Relaxed structures: I-4 Ni3P(101) on C2/c Nb2O5(001)

2 cells of Ni3P(101) on 3 of Nb2O5(001), with [11-1] along [1-10]; the film is strained by +4.2% and +2.8% in the plane and −3.5% along its normal. The learned potential PET-MAD placed the film on the substrate, for up to three pairs of terminations. DFT then relaxed up to 6 Å on each side of the interface, with the rest of the substrate held and the rest of the film rigid, and the same atoms of each slab alone.

The interface (42 Nb, 72 Ni, 105 O and 24 P atoms), relaxed in r2SCAN+rVV10:
243
Lattice="2.434 6.385 0 -12.1701 6.385 0 0 0 44.8" pbc="T T F"
O -0.197 0.32 7.14
O -7.499 6.705 7.14
O -2.631 6.705 7.14
O -2.589 1.423 8.088
O -9.891 7.808 8.088
O -5.023 7.808 8.088
O -4.031 4.542 8.294
O 0.837 4.542 8.294
O -6.465 10.927 8.294
Nb -8.433 6.458 8.536
Nb -3.565 6.458 8.536
Nb 1.303 6.458 8.536
Nb -3.646 2.748 8.884
Nb -10.948 9.133 8.884
Nb -6.08 9.132 8.884
O -0.355 1.913 9.441
O -7.657 8.298 9.441
O -2.789 8.298 9.441
O -6.996 5.799 9.846
O -2.128 5.799 9.846
O -9.43 12.184 9.846
O -2.739 3 10.385
O -10.041 9.385 10.385
O -5.173 9.385 10.385
O -9.417 6.787 10.794
O -4.549 6.787 10.794
O 0.319 6.787 10.794
O -5.369 3.965 11.377
O -0.501 3.965 11.377
Nb -10.921 5.736 11.406
Nb -6.052 5.736 11.406
Nb -1.184 5.736 11.406
O -7.803 10.35 11.377
Nb -1.184 2.138 11.472
Nb -8.486 8.523 11.472
Nb -3.618 8.523 11.472
O 0.351 1.166 12.101
O -6.951 7.551 12.101
O -2.083 7.551 12.101
O -7.583 5.054 12.61
O -2.715 5.054 12.61
O -10.017 11.439 12.61
O -2.158 2.166 12.97
O -9.46 8.551 12.97
O -4.592 8.551 12.97
O -10.088 6.043 13.48
O -5.22 6.043 13.48
O -0.352 6.043 13.48
O -4.382 3.24 14.132
O 0.486 3.24 14.132
Nb -8.561 5.024 14.128
Nb -3.693 5.024 14.128
Nb 1.175 5.024 14.128
Nb -10.995 7.841 14.136
Nb -6.127 7.841 14.136
Nb -1.259 7.841 14.136
O -6.816 9.625 14.132
O -0.352 0.438 14.784
O -7.654 6.823 14.784
O -2.786 6.823 14.784
O -7.026 4.315 15.294
O -2.158 4.315 15.294
O -9.46 10.7 15.294
O -2.71 1.446 15.647
O -10.012 7.831 15.647
O -5.144 7.831 15.647
O -9.384 5.323 16.157
O -4.516 5.323 16.157
O 0.352 5.323 16.157
Nb -1.175 0.736 16.813
O -0.486 2.52 16.809
Nb -6.043 4.304 16.805
Nb -1.175 4.304 16.805
Nb -8.477 7.121 16.813
Nb -3.609 7.121 16.813
O -7.788 8.905 16.809
O -2.92 8.905 16.809
Nb -8.477 10.689 16.805
O -6.95 6.103 17.461
O -2.082 6.103 17.461
O -9.384 12.488 17.461
O -2.71 3.595 17.972
O -10.012 9.98 17.972
O -5.144 9.98 17.972
O -9.46 7.111 18.324
O -4.592 7.111 18.324
O 0.276 7.111 18.324
O -5.22 4.603 18.834
O -0.352 4.603 18.834
O -7.654 10.988 18.834
O 0.486 1.8 19.486
Nb -3.693 3.584 19.483
Nb 1.175 3.584 19.483
Nb -10.995 6.401 19.49
Nb -6.127 6.401 19.49
Nb -1.259 6.401 19.49
O -6.816 8.185 19.486
O -1.948 8.185 19.486
Nb -6.127 9.969 19.483
O -7.654 5.382 20.139
O -2.786 5.383 20.139
O -10.088 11.768 20.139
O -2.197 2.874 20.706
O -9.485 9.272 20.694
O -4.621 9.269 20.709
O -9.994 6.415 20.982
O -5.148 6.415 21.003
O -0.283 6.417 20.998
O -4.529 3.901 21.537
O 0.326 3.884 21.525
O -6.963 10.293 21.517
O -0.459 1.077 22.143
Nb -8.415 5.721 22.132
Nb -3.602 5.71 22.137
Nb 1.246 5.688 22.134
Nb -1.192 2.833 22.205
O -7.752 7.505 22.161
O -2.898 7.481 22.151
Nb -8.476 9.285 22.187
Nb -3.631 9.265 22.218
O -6.934 4.726 22.836
O -9.394 11.094 22.844
O -2.07 4.688 22.859
O -2.585 2.1 23.511
O -9.902 8.528 23.486
O -4.994 8.554 23.503
O -9.444 5.795 23.638
O 0.265 5.775 23.645
O -4.539 5.746 23.676
O -7.58 9.666 24.148
O -0.266 3.248 24.168
O -5.14 3.231 24.254
Nb -1.289 5.078 24.77
Nb -8.533 11.659 24.768
Nb -6.014 5.138 24.919
Nb -10.935 8.83 24.93
Nb -6.146 8.811 24.918
Nb -3.654 2.372 24.975
O -1.968 6.848 24.969
O -6.636 6.93 25.022
O -11.649 7.01 24.998
O -2.572 3.884 25.487
O -7.51 3.996 25.488
O -9.727 10.256 25.527
O 0.061 4.939 26.159
O -4.965 5.086 26.347
O -9.928 5.366 26.266
Ni -2.251 6.78 26.884
Ni -8.724 9.453 27.005
Ni -8.495 4.541 27.195
Ni -2.567 1.455 27.434
P -0.394 5.636 27.589
P -6.632 8.73 27.591
Ni -4.499 2.676 28.001
Ni -10.572 5.772 28.023
Ni -10.668 8.452 28.039
Ni -1.998 4.08 28.148
Ni -4.305 5.392 28.062
P -0.703 2.16 28.173
Ni -8.183 7.217 28.21
P -6.971 5.349 28.471
P -3.569 7.512 28.51
Ni 1.431 6.301 28.608
Ni -4.733 9.461 28.645
P -9.682 10.634 28.59
Ni 0.308 4.034 29.046
Ni -5.807 7.186 29.018
Ni -1.58 6.63 29.225
Ni -7.685 9.764 29.207
P -3.714 3.927 29.593
P -9.894 7.111 29.61
Ni -2.476 2.125 29.784
Ni -8.692 5.248 29.784
Ni 0.185 1.606 30.185
Ni -5.799 4.766 30.197
Ni -2.892 8.67 30.296
Ni -8.988 11.87 30.297
Ni -3.797 6.173 30.395
Ni -9.928 9.338 30.44
Ni -1.77 4.615 30.639
Ni -7.884 7.775 30.655
Ni 0.506 5.96 30.889
Ni -5.602 9.135 30.911
P 0.196 3.749 31.286
P -5.88 6.934 31.273
Ni -1.408 7.239 31.664
Ni -7.519 10.423 31.681
Ni -3.787 3.57 31.791
Ni -9.881 6.748 31.81
Ni -1.419 2.246 31.936
Ni -7.51 5.425 31.897
P -0.16 0.32 32
P -6.245 3.503 31.994
P -2.812 5.66 32.341
Ni -4.066 7.706 32.377
P -8.9 8.839 32.353
Ni -10.151 10.899 32.377
Ni -5.12 5.422 32.796
Ni -11.205 8.614 32.796
Ni -0.804 4.79 32.932
Ni -6.889 7.982 32.932
P -3.097 2.082 33.332
P -9.182 5.274 33.332
Ni 0.635 6.647 33.492
Ni -5.45 9.84 33.492
Ni -5.221 3.009 33.907
Ni -11.306 6.201 33.907
Ni -2.222 6.901 34.034
Ni -8.307 10.094 34.034
Ni -3.104 4.344 34.129
Ni -9.189 7.536 34.129
Ni -1.083 2.786 34.352
Ni -7.169 5.979 34.352
Ni 1.223 4.121 34.614
Ni -4.862 7.314 34.614
P -5.181 5.108 35.052
P -11.266 8.301 35.052
Ni -3 1.647 35.434
Ni -9.085 4.84 35.434
Ni -0.698 5.442 35.372
Ni -6.783 8.635 35.372
Ni -0.721 0.516 35.749
Ni -6.806 3.709 35.749
P -3.116 8.111 35.755
P -9.201 11.303 35.755
P -2.136 3.862 36.083
Ni -3.382 5.861 36.137
P -8.221 7.055 36.083
Ni -9.467 9.054 36.137
Ni -4.324 3.503 36.327
Ni -10.409 6.696 36.327
Ni -0.122 3.015 36.596
Ni -6.207 6.208 36.596
Ni 1.273 4.845 37.056
Ni -4.812 8.037 37.056
P 0.066 6.621 37.232
P -6.019 9.814 37.232
Ni -1.936 7.431 37.384
Ni -8.021 10.624 37.384
Ni -2.219 2.366 37.605
Ni -8.304 5.558 37.605
Ni -1.33 4.999 37.675
Ni -7.415 8.191 37.675

The strained slab of I-4 Ni3P(101) alone (72 Ni and 24 P atoms), relaxed in r2SCAN+rVV10:
96
Lattice="2.434 6.385 0 -12.1701 6.385 0 0 0 24" pbc="T T F"
Ni -2.495 6.32 6.708
Ni -8.58 9.512 6.708
Ni -0.216 7.709 7.047
Ni -6.301 10.902 7.047
P -0.582 5.591 7.322
P -6.667 8.783 7.323
Ni -4.559 2.603 7.593
Ni -10.644 5.795 7.593
Ni -2.111 3.943 7.666
Ni -4.522 5.231 7.69
Ni -8.196 7.135 7.666
Ni -10.607 8.424 7.69
P -0.746 2.05 7.758
P -6.831 5.243 7.758
P -3.645 7.414 8.1
P -9.73 10.607 8.1
Ni 1.393 6.207 8.165
Ni -4.692 9.4 8.165
Ni 0.237 3.938 8.586
Ni -5.848 7.13 8.586
Ni -1.607 6.683 8.923
Ni -7.693 9.876 8.923
P -3.749 3.85 9.161
P -9.834 7.043 9.161
Ni -2.432 2.075 9.352
Ni -8.517 5.268 9.352
Ni 0.181 1.56 9.757
Ni -5.904 4.752 9.757
Ni -2.935 8.653 9.883
Ni -9.02 11.846 9.883
Ni -3.861 6.133 10.026
Ni -9.946 9.326 10.025
Ni -1.796 4.582 10.195
Ni -7.881 7.774 10.195
Ni 0.489 5.943 10.451
Ni -5.596 9.136 10.451
P 0.187 3.734 10.841
P -5.898 6.927 10.841
Ni -1.413 7.238 11.277
Ni -7.498 10.43 11.277
Ni -3.8 3.557 11.37
Ni -9.885 6.75 11.37
Ni -1.425 2.242 11.512
Ni -7.509 5.434 11.513
P -0.171 0.31 11.574
P -6.256 3.503 11.574
P -2.82 5.646 11.918
P -8.905 8.839 11.918
Ni -4.077 7.708 11.954
Ni -10.162 10.9 11.954
Ni -5.13 5.423 12.373
Ni -11.215 8.616 12.373
Ni -0.815 4.791 12.509
Ni -6.9 7.984 12.509
P -3.108 2.083 12.909
P -9.193 5.276 12.909
Ni 0.625 6.648 13.069
Ni -5.46 9.841 13.069
Ni -5.231 3.01 13.483
Ni -11.316 6.203 13.483
Ni -2.233 6.903 13.611
Ni -8.318 10.095 13.611
Ni -3.114 4.345 13.706
Ni -9.199 7.538 13.706
Ni -1.094 2.788 13.929
Ni -7.179 5.98 13.929
Ni 1.213 4.122 14.191
Ni -4.872 7.315 14.191
P -5.191 5.109 14.629
P -11.276 8.302 14.629
Ni -0.709 5.444 14.949
Ni -6.794 8.636 14.949
Ni -3.011 1.649 15.011
Ni -9.096 4.841 15.011
Ni -0.732 0.518 15.326
Ni -6.817 3.71 15.326
P -3.127 8.112 15.332
P -9.212 11.305 15.332
P -2.146 3.864 15.659
Ni -3.393 5.862 15.714
P -8.231 7.056 15.659
Ni -9.478 9.055 15.714
Ni -4.334 3.505 15.904
Ni -10.419 6.697 15.904
Ni -0.133 3.017 16.173
Ni -6.218 6.209 16.173
Ni 1.262 4.846 16.633
Ni -4.823 8.039 16.633
P 0.055 6.623 16.809
P -6.03 9.815 16.809
Ni -1.946 7.433 16.961
Ni -8.031 10.625 16.961
Ni -2.23 2.367 17.182
Ni -8.315 5.56 17.182
Ni -1.341 5 17.252
Ni -7.426 8.193 17.252

The interface (42 Nb, 72 Ni, 105 O and 24 P atoms), relaxed in r2SCAN+rVV10:
243
Lattice="2.434 6.385 0 -12.1701 6.385 0 0 0 44.8" pbc="T T F"
O -0.197 0.32 7.246
O -7.499 6.705 7.246
O -2.631 6.705 7.246
O -2.589 1.423 8.194
O -9.891 7.808 8.194
O -5.023 7.808 8.194
O -4.031 4.542 8.4
O 0.837 4.542 8.4
O -6.465 10.927 8.4
Nb -8.433 6.458 8.642
Nb -3.565 6.458 8.642
Nb 1.303 6.458 8.642
Nb -3.646 2.748 8.99
Nb -10.948 9.133 8.99
Nb -6.08 9.132 8.99
O -0.355 1.913 9.547
O -7.657 8.298 9.547
O -2.789 8.298 9.547
O -6.996 5.799 9.952
O -2.128 5.799 9.952
O -9.43 12.184 9.952
O -2.739 3 10.491
O -10.041 9.385 10.491
O -5.173 9.385 10.491
O -9.417 6.787 10.9
O -4.549 6.787 10.9
O 0.319 6.787 10.9
O -5.369 3.965 11.483
O -0.501 3.965 11.483
Nb -10.921 5.736 11.512
Nb -6.052 5.736 11.512
Nb -1.184 5.736 11.512
O -7.803 10.35 11.483
Nb -1.184 2.138 11.578
Nb -8.486 8.523 11.578
Nb -3.618 8.523 11.578
O 0.351 1.166 12.207
O -6.951 7.551 12.207
O -2.083 7.551 12.207
O -7.583 5.054 12.716
O -2.715 5.054 12.716
O -10.017 11.439 12.716
O -2.158 2.166 13.075
O -9.46 8.551 13.075
O -4.592 8.551 13.075
O -10.088 6.043 13.586
O -5.22 6.043 13.586
O -0.352 6.043 13.586
O -4.382 3.24 14.238
O 0.486 3.24 14.238
Nb -8.561 5.024 14.234
Nb -3.693 5.024 14.234
Nb 1.175 5.024 14.234
Nb -10.995 7.841 14.242
Nb -6.127 7.841 14.242
Nb -1.259 7.841 14.242
O -6.816 9.625 14.238
O -0.352 0.438 14.89
O -7.654 6.823 14.89
O -2.786 6.823 14.89
O -7.026 4.315 15.4
O -2.158 4.315 15.4
O -9.46 10.7 15.4
O -2.71 1.446 15.753
O -10.012 7.831 15.753
O -5.144 7.831 15.753
O -9.384 5.323 16.263
O -4.516 5.323 16.263
O 0.352 5.323 16.263
Nb -1.175 0.736 16.919
O -0.486 2.52 16.915
Nb -6.043 4.304 16.911
Nb -1.175 4.304 16.911
Nb -8.477 7.121 16.919
Nb -3.609 7.121 16.919
O -7.788 8.905 16.915
O -2.92 8.905 16.915
Nb -8.477 10.689 16.911
O -6.95 6.103 17.567
O -2.082 6.103 17.567
O -9.384 12.488 17.567
O -2.71 3.595 18.078
O -10.012 9.98 18.078
O -5.144 9.98 18.078
O -9.46 7.111 18.43
O -4.592 7.111 18.43
O 0.276 7.111 18.43
O -5.22 4.603 18.94
O -0.352 4.603 18.94
O -7.654 10.988 18.94
O 0.486 1.8 19.592
Nb -3.693 3.584 19.588
Nb 1.175 3.584 19.588
Nb -10.995 6.401 19.596
Nb -6.127 6.401 19.596
Nb -1.259 6.401 19.596
O -6.816 8.185 19.592
O -1.948 8.185 19.592
Nb -6.127 9.969 19.588
O -7.654 5.382 20.245
O -2.786 5.383 20.245
O -10.088 11.768 20.245
O -2.181 2.88 20.762
O -9.49 9.251 20.784
O -4.617 9.266 20.82
O -10.004 6.398 21.09
O -5.122 6.413 21.091
O -0.294 6.412 21.118
O -4.521 3.899 21.646
O 0.331 3.895 21.621
O -6.969 10.263 21.636
Nb -3.54 5.748 22.236
O -0.479 1.084 22.266
Nb -1.199 2.862 22.278
Nb -8.444 5.685 22.265
Nb 1.243 5.695 22.252
O -7.768 7.473 22.25
O -2.892 7.524 22.316
Nb -8.498 9.236 22.289
Nb -3.63 9.336 22.325
O -6.91 4.73 22.916
O -2.057 4.716 22.925
O -9.404 11.069 22.906
O -2.653 2.153 23.507
O -9.952 8.49 23.554
O -9.479 5.735 23.749
O -5 8.566 23.67
O 0.323 5.721 23.821
O -4.512 5.779 23.777
O -0.344 3.195 24.241
O -7.646 9.574 24.294
O -5.186 3.29 24.41
Nb -8.579 11.478 24.874
Nb -3.686 2.285 25.001
Nb -1.203 5.054 24.99
O -6.794 6.887 24.982
Nb -6.188 8.667 25.027
Nb -11 8.811 25.011
Nb -5.838 5.169 25.081
O -1.828 6.836 25.229
O -11.543 6.898 25.213
O -7.7 4.251 25.359
O -2.729 4.001 25.496
O -9.956 10.297 25.536
O -4.744 5.873 26.41
O -7.629 11.389 26.412
O -0.198 4.735 26.486
P -1.753 1.504 26.946
P -7.655 4.3 27.012
Ni -11.701 7.261 27.248
Ni -3.045 3.279 27.263
Ni -8.843 6.147 27.304
Ni -5.734 3.487 27.626
Ni -6.312 6.016 27.607
Ni -0.368 3.164 27.665
Ni -5.505 8.673 27.716
Ni 0.774 5.829 27.866
Ni -1.396 7.327 28.005
Ni -7.488 10.245 27.988
Ni -3.842 5.624 28.141
Ni -9.852 8.887 28.218
P -3.494 7.852 28.479
P -9.543 11.133 28.578
Ni -7.849 7.619 28.959
Ni -1.871 4.585 29.089
Ni -1.837 1.823 29.175
P 0.522 1.834 29.245
Ni -7.902 4.952 29.246
Ni -10.393 6.304 29.199
Ni -4.176 3.063 29.364
P -5.52 4.904 29.429
Ni 0.823 4.04 29.709
P -0.432 6.136 29.664
Ni -5.281 7.14 29.681
P -6.514 9.243 29.675
Ni 1.876 6.309 30.147
Ni -4.206 9.391 30.135
Ni -2.467 6.979 30.228
Ni -8.54 10.13 30.253
P -2.521 3.277 30.72
P -8.698 6.462 30.663
Ni -3.843 5.089 30.83
Ni -9.987 8.257 30.79
Ni -0.452 2.353 31.239
Ni -6.597 5.539 31.296
Ni -1.01 4.865 31.384
Ni -7.157 8.033 31.355
Ni -0.11 7.398 31.496
Ni -6.213 10.546 31.496
Ni -4.588 2.546 31.744
Ni -10.66 5.743 31.701
Ni 1.654 4.38 31.972
Ni -4.442 7.558 31.973
P 1.96 6.604 32.351
P -4.125 9.797 32.351
Ni -2.531 6.284 32.747
Ni -8.616 9.476 32.747
Ni -2.553 3.561 32.871
Ni -8.637 6.753 32.871
Ni -4.934 4.895 33.003
Ni -11.019 8.088 33.003
P -0.104 3.621 33.072
P -6.189 6.813 33.072
Ni 0.148 5.831 33.437
P -1.12 7.872 33.416
Ni -5.937 9.024 33.437
P -7.205 11.065 33.416
Ni -1.236 1.708 33.947
Ni -7.321 4.901 33.947
Ni -3.14 8.757 34
Ni -9.225 11.949 34
P -3.265 5.026 34.425
P -9.35 8.218 34.425
Ni -4.509 6.856 34.577
Ni -10.594 10.049 34.577
Ni -1.177 4.18 34.901
Ni -7.262 7.372 34.901
Ni -1.749 6.623 35.076
Ni -7.834 9.815 35.076
Ni -3.292 2.816 35.154
Ni -9.377 6.009 35.154
Ni -5.24 4.393 35.467
Ni -11.325 7.585 35.467
Ni 0.874 5.998 35.758
Ni -5.211 9.191 35.758
P -1.113 1.98 36.168
P -7.198 5.173 36.168
Ni -3.117 8.111 36.406
Ni -9.202 11.304 36.406
Ni -3.315 5.496 36.57
Ni -9.4 8.688 36.57
Ni 0.419 3.595 36.664
Ni -5.666 6.787 36.664
P -0.954 5.441 36.892
P -7.039 8.634 36.892
Ni -0.585 7.624 37.061
Ni -6.67 10.816 37.061
P -4.212 3.276 37.225
P -10.296 6.468 37.225
Ni -2.041 3.561 37.294
Ni -8.126 6.753 37.294
Ni -0.211 0.609 37.54
Ni -6.296 3.801 37.54

The strained slab of I-4 Ni3P(101) alone (72 Ni and 24 P atoms), relaxed in r2SCAN+rVV10:
96
Lattice="2.434 6.385 0 -12.1701 6.385 0 0 0 24" pbc="T T F"
P -1.833 1.346 6.713
P -7.917 4.54 6.713
Ni -2.894 3.183 7.084
Ni -8.978 6.378 7.084
Ni 0.143 0.519 7.372
Ni -5.941 3.713 7.372
Ni -0.393 2.986 7.506
Ni -6.478 6.179 7.506
Ni 0.498 5.642 7.625
Ni -5.586 8.837 7.625
Ni -1.46 7.256 7.727
Ni -7.545 10.45 7.727
Ni -3.801 5.706 8.001
Ni -9.887 8.897 8.001
P -3.547 7.961 8.098
P -9.632 11.152 8.098
Ni -1.791 4.576 8.723
Ni -7.875 7.77 8.723
Ni -1.907 1.749 8.97
Ni -4.243 3.104 9.023
Ni -7.992 4.943 8.97
Ni -10.328 6.297 9.023
P 0.549 1.797 9.091
P -5.534 4.991 9.091
Ni 0.831 4 9.444
P -0.518 6.177 9.444
Ni -5.254 7.194 9.444
P -6.603 9.371 9.444
Ni 1.873 6.277 9.9
Ni -2.569 7.066 9.939
Ni -4.212 9.471 9.9
Ni -8.655 10.26 9.938
P -2.56 3.305 10.414
P -8.645 6.499 10.414
Ni -3.86 5.095 10.573
Ni -9.945 8.288 10.573
Ni -0.494 2.348 11.001
Ni -6.578 5.541 11.001
Ni -1.035 4.851 11.095
Ni -7.119 8.044 11.095
Ni -0.148 7.402 11.261
Ni -6.232 10.595 11.261
Ni -4.595 2.584 11.463
Ni -10.679 5.777 11.463
Ni 1.636 4.399 11.719
Ni -4.449 7.592 11.719
P 1.946 6.624 12.092
P -4.139 9.816 12.092
Ni -2.545 6.303 12.488
Ni -8.63 9.496 12.488
Ni -2.566 3.58 12.612
Ni -8.651 6.773 12.612
Ni -4.948 4.915 12.744
Ni -11.033 8.107 12.744
P -0.118 3.64 12.813
P -6.203 6.833 12.813
Ni 0.135 5.851 13.178
P -1.134 7.891 13.157
Ni -5.95 9.043 13.178
P -7.219 11.084 13.157
Ni -1.25 1.728 13.688
Ni -7.335 4.92 13.688
Ni -3.154 8.776 13.741
Ni -9.239 11.969 13.741
P -3.278 5.045 14.166
P -9.364 8.238 14.166
Ni -4.523 6.876 14.318
Ni -10.608 10.068 14.318
Ni -1.191 4.199 14.642
Ni -7.276 7.392 14.642
Ni -1.762 6.642 14.817
Ni -7.848 9.835 14.817
Ni -3.306 2.836 14.895
Ni -9.391 6.028 14.895
Ni -5.254 4.412 15.208
Ni -11.339 7.605 15.208
Ni 0.86 6.018 15.499
Ni -5.225 9.21 15.499
P -1.127 2 15.909
P -7.212 5.192 15.909
Ni -3.13 8.131 16.147
Ni -9.215 11.323 16.147
Ni -3.329 5.515 16.311
Ni -9.414 8.708 16.311
Ni 0.406 3.614 16.405
Ni -5.679 6.806 16.405
P -0.968 5.461 16.633
P -7.053 8.653 16.633
Ni -0.599 7.643 16.802
Ni -6.684 10.836 16.802
P -4.225 3.295 16.966
Ni -2.054 3.58 17.035
P -10.31 6.488 16.966
Ni -8.139 6.773 17.035
Ni -0.225 0.628 17.281
Ni -6.31 3.821 17.281

The interface (42 Nb, 72 Ni, 105 O and 24 P atoms), relaxed in r2SCAN+rVV10:
243
Lattice="2.434 6.385 0 -12.1701 6.385 0 0 0 44.8" pbc="T T F"
O -0.197 0.32 6.971
O -7.499 6.705 6.971
O -2.631 6.705 6.971
O -2.589 1.423 7.918
O -9.891 7.808 7.918
O -5.023 7.808 7.918
O -4.031 4.542 8.124
O 0.837 4.542 8.124
O -6.465 10.927 8.124
Nb -8.433 6.458 8.366
Nb -3.565 6.458 8.366
Nb 1.303 6.458 8.366
Nb -3.646 2.748 8.714
Nb -10.948 9.133 8.714
Nb -6.08 9.132 8.714
O -0.355 1.913 9.272
O -7.657 8.298 9.272
O -2.789 8.298 9.272
O -6.996 5.799 9.676
O -2.128 5.799 9.676
O -9.43 12.184 9.676
O -2.739 3 10.215
O -10.041 9.385 10.215
O -5.173 9.385 10.215
O -9.417 6.787 10.624
O -4.549 6.787 10.624
O 0.319 6.787 10.624
O -5.369 3.965 11.207
O -0.501 3.965 11.207
Nb -10.921 5.736 11.236
Nb -6.052 5.736 11.236
Nb -1.184 5.736 11.236
O -7.803 10.35 11.207
Nb -1.184 2.138 11.302
Nb -8.486 8.523 11.302
Nb -3.618 8.523 11.302
O 0.351 1.166 11.931
O -6.951 7.551 11.931
O -2.083 7.551 11.931
O -7.583 5.054 12.44
O -2.715 5.054 12.44
O -10.017 11.439 12.44
O -2.158 2.166 12.8
O -9.46 8.551 12.8
O -4.592 8.551 12.8
O -10.088 6.043 13.31
O -5.22 6.043 13.31
O -0.352 6.043 13.31
O -4.382 3.24 13.962
O 0.486 3.24 13.962
Nb -8.561 5.024 13.958
Nb -3.693 5.024 13.958
Nb 1.175 5.024 13.958
Nb -10.995 7.841 13.966
Nb -6.127 7.841 13.966
Nb -1.259 7.841 13.966
O -6.816 9.625 13.962
O -0.352 0.438 14.614
O -7.654 6.823 14.614
O -2.786 6.823 14.614
O -7.026 4.315 15.125
O -2.158 4.315 15.125
O -9.46 10.7 15.125
O -2.71 1.446 15.477
O -10.012 7.831 15.477
O -5.144 7.831 15.477
O -9.384 5.323 15.987
O -4.516 5.323 15.987
O 0.352 5.323 15.987
Nb -1.175 0.736 16.643
O -0.486 2.52 16.639
Nb -6.043 4.304 16.636
Nb -1.175 4.304 16.636
Nb -8.477 7.121 16.643
Nb -3.609 7.121 16.643
O -7.788 8.905 16.639
O -2.92 8.905 16.639
Nb -8.477 10.689 16.636
O -6.95 6.103 17.292
O -2.082 6.103 17.292
O -9.384 12.488 17.292
O -2.71 3.595 17.802
O -10.012 9.98 17.802
O -5.144 9.98 17.802
O -9.46 7.111 18.154
O -4.592 7.111 18.154
O 0.276 7.111 18.154
O -5.22 4.603 18.664
O -0.352 4.603 18.664
O -7.654 10.988 18.664
O 0.486 1.8 19.317
Nb -3.693 3.584 19.313
Nb 1.175 3.584 19.313
Nb -10.995 6.401 19.32
Nb -6.127 6.401 19.32
Nb -1.259 6.401 19.32
O -6.816 8.185 19.317
O -1.948 8.185 19.317
Nb -6.127 9.969 19.313
O -7.654 5.382 19.969
O -2.786 5.383 19.969
O -10.088 11.768 19.969
O -2.174 2.88 20.435
O -4.623 9.264 20.512
O -9.505 9.277 20.598
O -10.011 6.401 20.832
O -5.131 6.411 20.829
O -0.279 6.39 20.818
O -4.529 3.894 21.347
O 0.347 3.883 21.305
O -6.988 10.278 21.414
O -0.424 1.022 21.913
Nb -1.131 2.777 21.916
Nb -3.559 5.716 21.926
Nb 1.31 5.632 21.97
Nb -8.503 5.676 22.022
O -2.907 7.491 22.017
Nb -3.625 9.299 22.008
O -7.825 7.473 22.08
Nb -8.537 9.258 22.125
O -2.061 4.653 22.638
O -6.92 4.723 22.67
O -9.387 11.106 22.789
O -2.732 2.009 23.043
O -5.093 8.513 23.257
O -9.937 8.605 23.44
O -4.521 5.737 23.485
O 0.277 5.678 23.456
O -9.445 5.768 23.583
O -0.383 3.032 23.774
O -5.174 3.132 24.004
O -7.559 9.624 24.096
Nb -1.235 4.916 24.549
Nb -3.656 2.214 24.554
Nb -5.952 5.152 24.699
Nb -6.016 8.863 24.758
Nb -11.041 8.967 24.885
Nb -8.407 11.555 24.908
O -1.652 6.727 25.005
O -2.585 3.65 25.147
O -7.439 4.008 25.216
O -6.389 6.958 25.244
O -11.446 7.048 25.29
O -9.64 10.173 25.612
O 0.096 4.277 25.693
O -4.769 4.877 26.049
O -7.307 11.392 26.268
Ni 0.155 1.207 27.193
Ni -6.293 7.264 27.327
Ni -5.956 4.179 27.399
Ni -9.86 9.253 27.372
Ni -0.123 4.159 27.521
Ni -3.794 5.827 27.531
P -8.527 7.56 27.675
P -2.428 4.146 27.842
P -5.013 9.02 27.832
Ni -8.949 5.402 27.871
P 0.79 6.362 27.876
Ni -2.756 1.974 28.021
Ni -1.42 6.095 28.433
Ni -3.049 8.233 28.389
Ni -7.26 9.282 28.419
Ni -9.402 11.769 28.475
P 0.69 2.633 28.851
P -5.522 5.728 28.882
Ni -10.241 7.226 29.028
Ni -4.193 3.843 29.107
Ni -7.172 4.15 29.462
Ni -7.541 6.682 29.478
Ni -0.828 1.06 29.564
Ni -1.319 3.523 29.602
Ni 0.645 4.964 29.729
Ni -5.465 7.962 29.734
Ni -3.484 6.403 29.937
Ni -9.494 9.733 29.864
Ni -7.265 11.112 30.113
Ni -1.203 7.864 30.221
P -7.551 8.859 30.548
P -1.461 5.654 30.6
Ni -3.146 9.133 30.94
Ni -9.163 12.347 30.945
Ni 0.691 2.294 31.084
Ni -5.545 5.394 31.058
Ni -3.09 4.128 31.227
Ni -9.176 7.342 31.209
P -1.822 2.217 31.29
P -7.933 5.406 31.273
P 1.624 4.356 31.625
P -4.481 7.511 31.64
Ni -5.765 9.623 31.635
Ni 0.358 6.441 31.667
Ni -0.669 4.132 32.08
Ni -6.771 7.318 32.052
Ni -2.501 6.673 32.24
Ni -8.576 9.866 32.212
P -4.763 3.978 32.637
P -10.848 7.17 32.637
Ni -3.497 2.151 32.749
Ni -9.582 5.343 32.749
Ni -0.788 1.717 33.176
Ni -6.873 4.909 33.176
Ni -3.865 8.789 33.308
Ni -9.95 11.981 33.308
Ni -4.78 6.234 33.438
Ni -10.865 9.427 33.438
Ni -2.778 4.668 33.661
Ni -8.863 7.86 33.661
Ni -0.502 6.036 33.894
Ni -6.587 9.229 33.894
P -0.805 3.844 34.274
P -6.89 7.036 34.274
Ni -2.344 7.368 34.725
Ni -8.429 10.56 34.725
Ni -4.725 3.556 34.804
Ni -10.81 6.749 34.804
Ni -2.473 2.337 34.921
Ni -8.558 5.53 34.921
P 1.268 6.809 34.977
P -4.817 10.002 34.977
Ni 1.05 4.64 35.347
Ni -5.035 7.833 35.347
P -3.738 5.752 35.365
P -9.823 8.945 35.365
Ni 0.009 2.284 35.619
Ni -6.076 5.476 35.619
Ni -1.785 4.832 35.988
Ni -7.87 8.025 35.988
Ni -0.349 6.725 36.448
Ni -6.434 9.917 36.448
P -4.087 2.176 36.612
P -10.172 5.369 36.612
Ni 2.267 6.326 36.867
Ni -3.818 9.519 36.867
Ni -3.247 7.054 36.997
Ni -9.332 10.247 36.997
Ni -4.124 4.436 37.066
Ni -10.209 7.629 37.066
Ni -1.989 2.736 37.257
Ni -8.074 5.929 37.257
Ni 0.217 4.043 37.425
Ni -5.868 7.235 37.425
P -0.033 1.957 37.864
P -6.118 5.149 37.864
